Relaxed structures from a DFT study of a Si dangling bond (backed by two O and one Ge) near the interface of SiO2 on Ge(001)

They can include metastable forms and reference structures, such as a clean host or a free molecule. Learned potentials proposed many of the starting structures, and made any amorphous part.

A reaction's end (Ge96H5O71Si30, charge +1), relaxed in r2SCAN:
202
Lattice="11.3532 0 0 0 11.3532 0 -0.0758 -0.4005 28.642" pbc="T T T"
O 0.098 5.619 0.28
O 6.327 10.622 0.405
Ge 9.658 10.088 0.687
Ge 6.832 6.839 0.824
Ge 10.336 4.363 0.864
Ge 3.613 3.675 0.973
Ge 6.889 1.069 1.069
Ge 1.97 1.828 1.069
Ge 1.17 6.779 1.086
Ge 4.636 9.88 1.056
Ge 8.508 5.525 2.083
Ge 11.136 8.532 2.091
Ge 0.076 2.738 2.335
Ge 5.437 2.67 2.263
Ge 2.966 11.311 2.293
Ge 2.722 5.453 2.41
Ge 8.572 -0.023 2.466
Ge 5.627 8.203 2.468
Ge 7.058 4.106 3.549
Ge 1.363 9.83 3.545
Ge 9.831 7.025 3.6
Ge 9.976 1.401 3.798
Ge 4.131 6.871 3.814
Ge 7.094 9.78 3.756
Ge 4.251 1.274 3.877
Ge 1.342 4.127 3.888
Ge 8.453 2.774 5.115
Ge 5.662 5.479 5.109
Ge 11.238 5.623 5.125
Ge 2.705 8.394 5.092
Ge 0.027 11.235 5.108
Ge 2.794 2.697 5.239
Ge 8.491 8.364 5.153
Ge 5.671 11.183 5.203
Ge 7.047 6.939 6.54
Ge 4.165 9.78 6.539
Ge 9.936 9.8 6.532
Ge 1.376 1.273 6.606
Ge 7.087 1.3 6.562
Ge 4.251 4.112 6.593
Ge 9.843 4.195 6.555
Ge 1.33 6.991 6.569
Ge 11.284 2.74 7.938
Ge 5.603 8.355 7.931
Ge 8.505 11.219 7.948
Ge 5.653 2.69 8.007
Ge 2.794 5.556 7.953
Ge 8.448 5.567 8.008
Ge 11.3 8.399 8.016
Ge 2.788 11.205 7.999
Ge 7.035 9.79 9.338
Ge 4.216 1.264 9.409
Ge 9.893 1.311 9.358
Ge 1.375 4.125 9.377
Ge 7.055 4.13 9.423
Ge 4.207 6.964 9.385
Ge 9.871 6.973 9.433
Ge 1.367 9.816 9.432
Ge 11.29 -0.076 10.801
Ge 2.786 2.688 10.81
Ge 8.48 2.686 10.8
Ge 5.616 5.547 10.815
Ge 11.319 5.536 10.814
Ge 2.809 8.388 10.802
Ge 8.425 8.405 10.812
Ge 5.635 11.186 10.8
Ge 7.059 1.254 12.202
Ge 4.219 4.101 12.218
Ge 9.915 4.072 12.219
Ge 1.396 6.982 12.203
Ge 9.83 9.883 12.187
Ge 1.36 1.291 12.265
Ge 7.009 6.983 12.25
Ge 4.216 9.787 12.252
Ge 11.296 8.484 13.503
Ge 5.658 2.655 13.611
Ge 2.816 5.535 13.608
Ge 8.463 5.504 13.555
Ge 2.759 -0.172 13.66
Ge 8.421 -0.12 13.707
Ge 11.306 2.684 13.728
Ge 5.588 8.383 13.733
Ge 9.918 6.984 14.816
Ge 4.177 1.274 15.02
Ge 7.102 4.07 15.004
Ge 1.35 4.217 15.079
Ge 4.151 6.949 15.136
Ge 1.36 9.744 15.095
Ge 9.857 1.258 15.169
Ge 7 9.805 15.171
Ge 0.369 6.174 16.216
Ge 3.057 3.004 16.308
Ge 8.701 8.445 16.302
Ge 8.808 3.055 16.435
Ge 5.523 5.31 16.359
Ge 2.23 7.846 16.369
Ge 5.531 -0.08 16.514
Ge 11.035 10.886 16.488
H 9.901 4.11 16.587
O 10.02 9.481 16.824
O 4.27 4.17 16.865
O 6.542 1.089 17.372
O 6.47 5.678 17.832
O 10.824 6.015 17.752
O 8.271 7.662 17.819
H 2.509 8.203 17.826
O 4.572 10.423 17.764
O 2.472 2.353 17.856
O 8.371 2.723 18.125
O 5.694 8.079 18.116
O -0.019 -0.039 18.186
Si 6.93 7.087 18.499
Si 7.011 2.003 18.626
O 1.178 4.45 18.79
Si 5.146 9.391 18.88
O 5.909 3.094 19.03
Si 2.245 3.3 19.146
Si 0.094 5.576 19.179
O 8.926 10.669 19.219
Si 10.528 10.756 19.483
O 3.572 4.086 19.597
O 6.391 10.023 19.668
O 0.777 6.885 19.852
O 4.014 8.911 19.909
O 10.963 9.258 19.908
O 7.232 1.13 19.961
O 10.326 4.959 20.149
O 7.232 7.046 20.113
Si 7.621 10.931 20.131
Si 5.045 3.821 20.159
O 1.766 2.393 20.396
O 5.574 5.259 20.611
O 10.824 0.426 20.699
Si 0.446 8.192 20.749
O 9.51 2.659 21.223
O 1.811 8.909 21.249
Si 6.867 5.939 21.257
Si 3.351 8.43 21.292
Si 9.539 4.271 21.371
O 8.039 4.841 21.381
O 3.34 6.809 21.446
O 4.982 2.961 21.532
O 7.909 10.619 21.682
O 1.686 4.564 21.831
Si 10.427 1.472 21.854
Si 1.64 2.916 21.927
O 11.048 7.661 22.093
O 0.348 2.191 22.532
Si 2.674 5.72 22.454
O 4.135 9.141 22.514
O 10.285 4.607 22.777
O 6.512 6.48 22.766
O 2.842 2.49 22.91
Si 4.236 3.31 22.928
O 9.681 0.656 23.039
Si 8.2 0.032 23.073
O 3.89 4.886 23.146
O 7.187 1.273 23.298
O 4.821 0.206 23.475
O 1.774 6.593 23.48
Si 0.365 7.404 23.55
Si 4.307 10.068 23.821
Si 5.815 1.291 24.136
O 5.173 2.77 24.111
Si 9.912 5.172 24.237
O 8.328 5.391 24.246
O 0.625 8.846 24.218
O 7.971 10.304 24.246
Si 7.042 6.337 24.31
O 10.697 6.562 24.468
O 2.88 10.24 24.547
O 7.473 7.797 24.84
O 5.447 9.426 24.785
Si 7.031 9.318 25.101
Si 1.634 9.523 25.26
O 10.231 4.165 25.471
O 6.107 5.649 25.479
O 6.125 0.966 25.705
O 8.331 2.412 26.053
O 2.253 8.368 26.223
O 0.785 10.57 26.163
Si 9.209 3.662 26.618
Si 6.912 1.964 26.703
H 10.348 7.849 26.722
O 7.322 9.711 26.653
O 6.029 3.32 26.895
Si 6.515 4.878 26.864
O 8.147 4.85 27.033
H 10.389 7.463 27.357
Si 2.483 8.398 27.81
Si 0.717 10.809 27.759
O 9.943 3.163 27.967
O 1.468 0.853 28.078
O 7.242 1.233 28.109
O 4.014 8.847 28.145
H 3.852 3.642 28.177
O 5.872 5.533 28.216
Si 7.467 9.314 28.185
O 2.16 6.959 28.436
O 7.294 7.744 28.385
O 10.585 10.836 28.392
O 1.501 9.54 28.464

A reaction's end (Ge96H5O71Si30, charge +1), relaxed in r2SCAN:
202
Lattice="11.3532 0 0 0 11.3532 0 -0.0758 -0.4005 28.642" pbc="T T T"
O 5.888 10.985 0.208
O 0.018 5.659 0.297
Ge 9.835 10.083 0.738
Ge 6.959 6.835 0.78
Ge 10.314 4.346 0.856
Ge 6.753 1.042 0.982
Ge 3.654 3.669 0.987
Ge 4.577 9.987 0.971
Ge 2.011 1.834 1.072
Ge 1.174 6.757 1.071
Ge 8.494 5.463 2.123
Ge 11.224 8.517 2.153
Ge 0.083 2.723 2.293
Ge 5.476 2.677 2.276
Ge 5.682 8.301 2.305
Ge 2.931 11.287 2.302
Ge 8.456 11.276 2.331
Ge 2.739 5.446 2.385
Ge 7.054 4.08 3.589
Ge 9.848 6.998 3.589
Ge 1.394 9.828 3.599
Ge 9.939 1.329 3.677
Ge 4.209 6.908 3.693
Ge 7.1 9.753 3.728
Ge 4.26 1.256 3.85
Ge 1.353 4.111 3.86
Ge 8.473 2.715 5.08
Ge 5.665 5.5 5.079
Ge 11.254 5.6 5.111
Ge 8.5 8.344 5.131
Ge 2.774 8.373 5.061
Ge -0.006 11.225 5.081
Ge 2.803 2.68 5.215
Ge 5.684 11.169 5.178
Ge 7.096 1.278 6.548
Ge 9.855 4.159 6.524
Ge 7.052 6.933 6.526
Ge 1.362 6.979 6.533
Ge 4.189 9.767 6.529
Ge 9.929 9.789 6.518
Ge 1.364 1.265 6.574
Ge 4.251 4.117 6.56
Ge 11.292 2.727 7.93
Ge 2.799 5.544 7.942
Ge 5.618 8.348 7.929
Ge 8.504 11.202 7.947
Ge 5.657 2.688 7.975
Ge 8.454 5.541 7.977
Ge 11.318 8.388 7.981
Ge 2.784 11.193 7.967
Ge 7.039 9.78 9.342
Ge 4.214 1.259 9.378
Ge 9.897 1.3 9.35
Ge 1.378 4.116 9.37
Ge 7.058 4.119 9.406
Ge 4.213 6.953 9.375
Ge 9.881 6.957 9.399
Ge 1.37 9.806 9.413
Ge 11.295 -0.087 10.793
Ge 2.79 2.676 10.798
Ge 8.481 2.678 10.791
Ge 5.62 5.535 10.805
Ge 11.318 5.529 10.803
Ge 2.811 8.38 10.79
Ge 8.437 8.388 10.799
Ge 5.628 11.184 10.789
Ge 7.055 1.249 12.195
Ge 4.221 4.089 12.211
Ge 9.912 4.068 12.213
Ge 1.395 6.977 12.194
Ge 7.014 6.972 12.241
Ge 4.208 9.785 12.246
Ge 9.832 9.872 12.181
Ge 1.363 1.282 12.261
Ge 11.301 8.483 13.504
Ge 5.659 2.648 13.614
Ge 2.812 5.523 13.598
Ge 8.462 5.497 13.561
Ge 2.757 -0.177 13.671
Ge 8.414 -0.128 13.701
Ge 11.304 2.679 13.721
Ge 5.586 8.376 13.718
Ge 9.921 6.983 14.815
Ge 4.179 1.271 15.035
Ge 7.096 4.065 15.014
Ge 1.347 4.21 15.077
Ge 4.146 6.942 15.121
Ge 1.35 9.746 15.113
Ge 9.849 1.257 15.165
Ge 6.987 9.798 15.166
Ge 0.37 6.172 16.215
Ge 3.051 3.001 16.318
Ge 8.696 8.447 16.292
Ge 8.8 3.046 16.449
Ge 5.506 5.304 16.36
Ge 2.233 7.841 16.366
Ge 5.527 -0.092 16.538
Ge 11.014 10.894 16.507
H 9.89 4.104 16.608
O 4.256 4.17 16.892
O 9.983 9.504 16.854
O 6.558 1.045 17.417
O 6.444 5.683 17.837
O 10.833 6.028 17.761
O 8.255 7.654 17.802
H 2.52 8.18 17.826
O 4.568 10.431 17.805
O 2.461 2.347 17.868
O 8.372 2.706 18.146
O 11.277 -0.008 18.212
O 5.682 8.093 18.151
Si 6.918 7.09 18.494
Si 7.021 1.978 18.657
O 1.196 4.466 18.793
Si 5.135 9.399 18.922
O 5.908 3.062 19.06
Si 2.232 3.291 19.157
Si 0.099 5.577 19.182
O 8.907 10.616 19.312
Si 10.513 10.755 19.517
O 3.566 4.04 19.646
O 6.364 10.025 19.74
O 0.776 6.876 19.883
O 10.998 9.264 19.907
O 7.252 1.123 20.008
O 4.006 8.924 19.962
O 10.326 4.939 20.139
O 7.239 7.047 20.106
Si 5.051 3.803 20.183
Si 7.602 10.918 20.205
O 1.705 2.402 20.405
O 5.572 5.257 20.596
O 10.799 0.413 20.751
Si 0.444 8.189 20.767
Si 6.863 5.94 21.239
O 9.5 2.664 21.267
Si 3.345 8.43 21.338
O 1.803 8.896 21.303
Si 9.538 4.279 21.374
O 8.035 4.846 21.385
O 3.348 6.809 21.48
O 5.018 2.981 21.583
O 7.854 10.615 21.775
Si 10.411 1.473 21.896
Si 1.616 2.921 21.939
O 1.668 4.571 21.858
O 11.018 7.67 22.101
Si 2.655 5.728 22.48
O 0.335 2.191 22.57
O 4.114 9.138 22.586
O 6.495 6.496 22.744
O 10.286 4.651 22.769
O 2.838 2.486 22.893
Si 4.221 3.319 22.952
Si 8.166 0.062 23.139
O 9.654 0.663 23.09
O 3.865 4.891 23.18
O 7.159 1.305 23.35
O 4.808 0.218 23.507
O 1.753 6.622 23.488
Si 0.345 7.433 23.558
Si 4.234 10.11 23.863
Si 5.784 1.312 24.186
O 5.126 2.779 24.163
Si 9.914 5.204 24.232
O 8.335 5.463 24.234
O 0.577 8.892 24.203
Si 7.013 6.347 24.282
O 7.908 10.365 24.371
O 10.693 6.593 24.497
O 2.804 10.315 24.558
O 7.381 7.837 24.828
O 5.351 9.494 24.904
Si 6.929 9.336 25.108
Si 1.569 9.56 25.267
O 10.225 4.169 25.439
O 6.092 5.654 25.445
O 6.108 0.97 25.751
O 8.315 2.428 26.011
O 2.211 8.385 26.183
O 0.714 10.583 26.191
H 9.415 8.348 26.435
Si 9.208 3.662 26.59
Si 6.915 2 26.718
Si 6.516 4.903 26.842
O 7.262 9.543 26.813
O 6.019 3.352 26.888
O 8.147 4.854 26.982
H 6.6 9.988 27.447
Si 8.575 8.639 27.609
Si 2.45 8.365 27.774
Si 0.774 10.848 27.79
O 9.945 3.172 27.934
O 1.617 0.846 28.049
O 7.301 1.315 28.117
O 3.974 8.787 28.117
H 3.888 3.618 28.185
O 5.902 5.628 28.166
O 2.075 6.917 28.344
O 7.878 7.393 28.288
O 1.487 9.516 28.443
O 10.707 -0.382 28.551

A reaction's end (Ge96H5O71Si30, charge +1), relaxed in r2SCAN:
202
Lattice="11.3532 0 0 0 11.3532 0 -0.0758 -0.4005 28.642" pbc="T T T"
O 11.336 5.709 0.362
O 5.662 11.216 0.355
Ge 9.841 10.103 0.681
Ge 6.951 6.86 0.812
Ge 10.285 4.386 0.909
Ge 3.652 3.69 1.05
Ge 4.521 10.053 1.042
Ge 6.702 1.116 1.059
Ge 2.009 1.848 1.109
Ge 1.145 6.781 1.17
Ge 8.439 5.465 2.178
Ge 11.189 8.569 2.182
Ge 0.066 2.74 2.309
Ge 5.664 8.344 2.312
Ge 8.441 11.279 2.292
Ge 5.466 2.73 2.37
Ge 2.719 5.456 2.444
Ge 2.868 11.296 2.374
Ge 9.821 7.023 3.603
Ge 9.906 1.333 3.671
Ge 7.027 4.111 3.673
Ge 4.201 6.943 3.712
Ge 1.344 9.848 3.659
Ge 7.099 9.776 3.731
Ge 4.23 1.274 3.888
Ge 1.329 4.114 3.898
Ge 8.461 2.719 5.104
Ge 5.641 5.546 5.124
Ge 11.229 5.62 5.125
Ge 2.756 8.396 5.084
Ge 8.48 8.366 5.149
Ge 11.304 11.252 5.113
Ge 5.673 11.184 5.188
Ge 2.781 2.692 5.254
Ge 9.839 4.174 6.538
Ge 1.345 6.995 6.546
Ge 4.178 9.787 6.543
Ge 9.9 9.81 6.542
Ge 1.336 1.282 6.599
Ge 7.079 1.29 6.565
Ge 4.228 4.143 6.582
Ge 7.036 6.967 6.555
Ge 11.275 2.751 7.949
Ge 5.641 2.708 7.982
Ge 2.777 5.565 7.959
Ge 8.439 5.56 7.986
Ge 5.602 8.376 7.951
Ge 11.302 8.408 7.989
Ge 2.768 11.211 7.976
Ge 8.482 11.22 7.97
Ge 4.198 1.278 9.381
Ge 9.883 1.32 9.36
Ge 1.361 4.138 9.385
Ge 7.045 4.135 9.409
Ge 4.198 6.973 9.383
Ge 9.868 6.976 9.403
Ge 1.356 9.823 9.419
Ge 7.02 9.801 9.361
Ge 5.61 -0.147 10.796
Ge 11.284 -0.068 10.797
Ge 2.778 2.695 10.799
Ge 8.468 2.697 10.793
Ge 5.609 5.551 10.803
Ge 11.301 5.553 10.81
Ge 2.799 8.402 10.793
Ge 8.426 8.406 10.802
Ge 7.045 1.266 12.19
Ge 4.213 4.104 12.206
Ge 9.896 4.089 12.213
Ge 1.383 7.001 12.19
Ge 7.004 6.986 12.233
Ge 4.194 9.806 12.249
Ge 9.819 9.894 12.181
Ge 1.357 1.301 12.259
Ge 11.296 8.511 13.498
Ge 5.656 2.665 13.604
Ge 2.802 5.543 13.58
Ge 8.447 5.517 13.56
Ge 2.752 -0.151 13.676
Ge 8.397 -0.111 13.699
Ge 11.293 2.696 13.707
Ge 5.577 8.386 13.702
Ge 9.917 7.004 14.8
Ge 4.191 1.289 15.034
Ge 7.08 4.082 15.009
Ge 9.839 1.281 15.149
Ge 1.341 4.226 15.054
Ge 4.136 6.958 15.1
Ge 1.341 9.776 15.111
Ge 6.97 9.799 15.154
Ge 0.381 6.197 16.178
Ge 3.05 3.024 16.286
Ge 5.478 5.316 16.343
Ge 2.233 7.865 16.342
Ge 8.697 8.467 16.271
Ge 8.8 3.073 16.428
Ge 5.524 -0.097 16.539
Ge 10.998 10.923 16.495
H 9.883 4.139 16.592
O 4.222 4.203 16.923
O 9.968 9.534 16.853
O 6.638 0.981 17.399
O 2.44 2.336 17.817
O 6.427 5.712 17.808
O 10.876 6.071 17.751
O 8.263 7.657 17.778
H 2.513 8.181 17.809
O 4.558 10.471 17.841
O 8.391 2.719 18.131
O 5.695 8.145 18.118
O 11.232 0.033 18.207
Si 6.912 7.117 18.452
Si 7.066 1.941 18.627
O 1.309 4.538 18.738
Si 5.127 9.415 18.933
O 5.904 2.983 19.013
Si 2.22 3.263 19.112
Si 0.171 5.598 19.141
O 8.906 10.519 19.345
Si 10.504 10.757 19.508
O 3.568 3.872 19.736
O 6.33 10.041 19.79
O 0.821 6.883 19.899
O 11.095 9.295 19.888
O 7.327 1.112 19.988
O 4 8.872 19.957
O 10.418 4.911 20.09
O 7.209 7.071 20.07
Si 5.095 3.723 20.169
Si 7.608 10.897 20.224
O 1.545 2.398 20.306
O 5.597 5.208 20.486
O 10.761 0.406 20.756
Si 0.494 8.207 20.754
Si 6.857 5.92 21.157
O 9.516 2.688 21.275
Si 9.579 4.296 21.301
O 8.095 4.893 21.3
Si 3.395 8.384 21.36
O 1.842 8.852 21.394
O 3.348 6.759 21.51
O 5.176 2.974 21.608
O 1.655 4.524 21.819
O 7.858 10.631 21.795
Si 10.404 1.473 21.899
Si 1.604 2.874 21.853
O 11.016 7.696 22.089
Si 2.65 5.647 22.46
O 0.346 2.176 22.565
O 4.213 9.053 22.585
O 2.888 2.392 22.689
O 10.344 4.717 22.711
O 6.446 6.413 22.665
Si 4.248 3.238 22.907
O 9.646 0.699 23.102
Si 8.167 0.065 23.17
O 3.838 4.799 23.167
O 7.151 1.297 23.408
O 1.687 6.502 23.486
Si 0.403 7.46 23.491
O 4.858 0.108 23.59
Si 4.367 9.964 23.915
O 8.273 5.322 24.131
O 5.045 2.687 24.179
Si 9.827 5.064 24.168
Si 7.009 6.325 24.185
Si 5.78 1.255 24.255
O 0.587 8.821 24.293
O 7.976 10.353 24.372
O 10.589 6.609 24.466
O 7.591 7.776 24.585
O 2.91 10.112 24.586
O 5.509 9.328 24.889
Si 7.109 9.226 25.133
H 10.25 7.11 25.245
Si 1.641 9.49 25.338
O 10.22 4.152 25.417
O 6.099 5.735 25.401
O 6.1 0.987 25.824
O 8.307 2.436 26.062
O 0.814 10.578 26.2
O 2.179 8.288 26.27
Si 9.192 3.675 26.616
H 9.682 7.968 26.634
O 7.523 9.281 26.704
Si 6.885 2.043 26.771
O 6.02 3.432 26.837
Si 6.523 4.976 26.803
O 8.164 4.92 26.903
Si 8.655 8.523 27.595
Si 0.806 10.858 27.81
Si 2.445 8.348 27.867
O 9.955 3.248 27.951
O 1.664 0.843 28.077
O 5.936 5.737 28.108
O 7.236 1.474 28.221
O 3.947 8.828 28.184
H 3.918 3.644 28.253
O 10.722 -0.34 28.526
O 2.091 6.907 28.457
O 8.079 7.34 28.494
O 1.452 9.502 28.478

A reaction's end (Ge96H5O71Si30, charge +1), relaxed in r2SCAN:
202
Lattice="11.3532 0 0 0 11.3532 0 -0.0758 -0.4005 28.642" pbc="T T T"
O 5.707 11.23 0.341
O 0.011 5.738 0.372
Ge 9.86 10.137 0.692
Ge 6.948 6.87 0.847
Ge 10.302 4.416 0.896
Ge 4.537 10.082 1.009
Ge 6.716 1.149 1.062
Ge 2.016 1.856 1.101
Ge 3.655 3.706 1.058
Ge 1.165 6.797 1.21
Ge 8.451 5.47 2.186
Ge 11.198 8.59 2.191
Ge 0.071 2.755 2.297
Ge 5.649 8.364 2.311
Ge 8.454 11.308 2.296
Ge 5.468 2.744 2.38
Ge 2.885 11.31 2.366
Ge 2.724 5.457 2.474
Ge 9.829 7.037 3.606
Ge 9.919 1.353 3.676
Ge 7.037 4.119 3.68
Ge 4.205 6.956 3.723
Ge 7.103 9.791 3.722
Ge 1.361 9.863 3.661
Ge 4.236 1.282 3.893
Ge 1.331 4.109 3.909
Ge 8.47 2.729 5.112
Ge 5.653 5.559 5.127
Ge 11.235 5.628 5.128
Ge 2.762 8.407 5.093
Ge 8.483 8.379 5.145
Ge 11.318 11.267 5.113
Ge 5.683 11.193 5.189
Ge 2.786 2.694 5.262
Ge 9.846 4.185 6.544
Ge 1.35 7.003 6.549
Ge 4.187 9.796 6.547
Ge 9.908 9.821 6.537
Ge 1.343 1.288 6.609
Ge 7.087 1.297 6.569
Ge 4.236 4.152 6.581
Ge 7.046 6.979 6.558
Ge 5.648 2.716 7.983
Ge 11.282 2.76 7.953
Ge 2.785 5.572 7.96
Ge 8.446 5.571 7.991
Ge 5.611 8.384 7.953
Ge 11.306 8.417 7.988
Ge 2.776 11.217 7.982
Ge 8.49 11.226 7.97
Ge 4.206 1.286 9.383
Ge 9.889 1.327 9.36
Ge 1.37 4.146 9.386
Ge 7.051 4.143 9.41
Ge 4.207 6.979 9.383
Ge 9.875 6.986 9.406
Ge 1.362 9.829 9.42
Ge 7.029 9.808 9.363
Ge 5.617 -0.142 10.796
Ge 11.29 -0.062 10.797
Ge 2.786 2.702 10.801
Ge 8.474 2.703 10.793
Ge 5.616 5.557 10.806
Ge 11.309 5.561 10.809
Ge 2.808 8.407 10.79
Ge 8.432 8.413 10.806
Ge 7.051 1.27 12.19
Ge 4.222 4.108 12.209
Ge 9.903 4.095 12.21
Ge 1.394 7.007 12.187
Ge 7.011 6.992 12.237
Ge 4.201 9.809 12.248
Ge 9.825 9.9 12.183
Ge 1.363 1.306 12.258
Ge 11.309 8.517 13.492
Ge 5.664 2.666 13.607
Ge 2.809 5.548 13.579
Ge 8.455 5.519 13.559
Ge 2.756 -0.149 13.672
Ge 8.399 -0.107 13.7
Ge 11.3 2.704 13.704
Ge 5.583 8.392 13.706
Ge 9.934 7.005 14.787
Ge 4.193 1.287 15.031
Ge 7.089 4.083 15.011
Ge 9.843 1.288 15.14
Ge 1.349 4.233 15.052
Ge 4.141 6.961 15.102
Ge 1.348 9.781 15.111
Ge 6.973 9.805 15.162
Ge 0.39 6.201 16.179
Ge 3.055 3.024 16.281
Ge 5.481 5.311 16.34
Ge 2.238 7.87 16.344
Ge 8.712 8.467 16.253
Ge 8.804 3.069 16.435
Ge 5.512 -0.099 16.548
Ge 10.998 10.933 16.485
H 9.885 4.134 16.61
O 9.967 9.545 16.845
O 4.238 4.189 16.926
O 6.594 0.997 17.423
O 10.887 6.074 17.747
O 8.301 7.62 17.748
O 2.437 2.334 17.807
O 6.427 5.705 17.81
H 2.516 8.184 17.811
O 4.545 10.452 17.842
O 8.394 2.698 18.134
O 5.752 8.165 18.066
O 11.198 0.058 18.195
Si 6.94 7.113 18.421
Si 7.064 1.941 18.647
O 1.306 4.532 18.743
Si 5.133 9.387 18.916
O 5.939 3.01 19.065
Si 2.214 3.253 19.107
Si 0.167 5.596 19.145
O 8.892 10.483 19.353
Si 10.494 10.738 19.489
O 3.567 3.846 19.739
O 11.117 9.284 19.827
O 6.308 10.033 19.801
O 0.82 6.872 19.91
O 4.035 8.764 19.923
O 7.327 1.093 19.997
O 7.224 7.076 20.045
O 10.391 4.91 20.067
Si 5.087 3.742 20.193
Si 7.596 10.876 20.224
O 1.535 2.378 20.291
O 5.562 5.244 20.496
O 10.746 0.371 20.75
Si 0.501 8.218 20.743
Si 6.86 5.925 21.12
O 9.506 2.664 21.212
Si 9.565 4.275 21.281
O 8.069 4.874 21.276
Si 3.391 8.347 21.335
O 1.866 8.876 21.328
O 5.175 3.021 21.648
O 3.312 6.734 21.556
Si 1.59 2.853 21.837
O 1.638 4.497 21.812
O 7.832 10.609 21.804
Si 10.393 1.466 21.865
O 11.008 7.763 22.066
O 0.333 2.151 22.544
Si 2.581 5.637 22.503
O 4.24 9.039 22.533
O 6.471 6.46 22.646
O 2.877 2.362 22.668
O 10.312 4.65 22.687
Si 4.21 3.235 22.93
O 9.627 0.715 23.08
Si 8.161 0.076 23.15
O 3.775 4.784 23.221
O 7.123 1.278 23.42
O 1.588 6.473 23.493
Si 0.273 7.425 23.525
O 4.884 0.031 23.68
Si 4.398 9.87 23.902
Si 9.868 5.14 24.142
O 8.256 5.232 24.099
Si 7.018 6.218 24.134
O 4.998 2.647 24.196
Si 5.765 1.237 24.289
O 0.598 8.81 24.27
O 10.415 6.674 24.35
O 8.031 10.347 24.372
H 8.772 7.634 24.535
O 7.785 7.741 24.537
O 2.982 9.96 24.641
O 5.608 9.152 24.78
Si 7.162 9.262 25.15
Si 1.643 9.405 25.343
O 10.243 4.202 25.394
O 6.117 5.836 25.41
O 6.133 1.005 25.854
O 8.326 2.486 26.059
O 0.875 10.551 26.194
O 2.128 8.206 26.311
Si 9.225 3.735 26.585
H 9.693 7.953 26.678
O 7.536 9.218 26.702
Si 6.912 2.097 26.774
O 6.035 3.486 26.794
Si 6.546 5.024 26.811
O 8.18 4.975 26.882
Si 8.701 8.506 27.636
Si 0.837 10.847 27.799
O 9.968 3.303 27.932
Si 2.461 8.345 27.887
O 1.693 0.835 28.072
O 5.949 5.778 28.106
O 3.96 8.89 28.131
O 7.238 1.553 28.239
H 3.934 3.673 28.268
O 10.744 -0.333 28.498
O 1.46 9.495 28.498
O 2.196 6.925 28.567
O 8.086 7.371 28.569
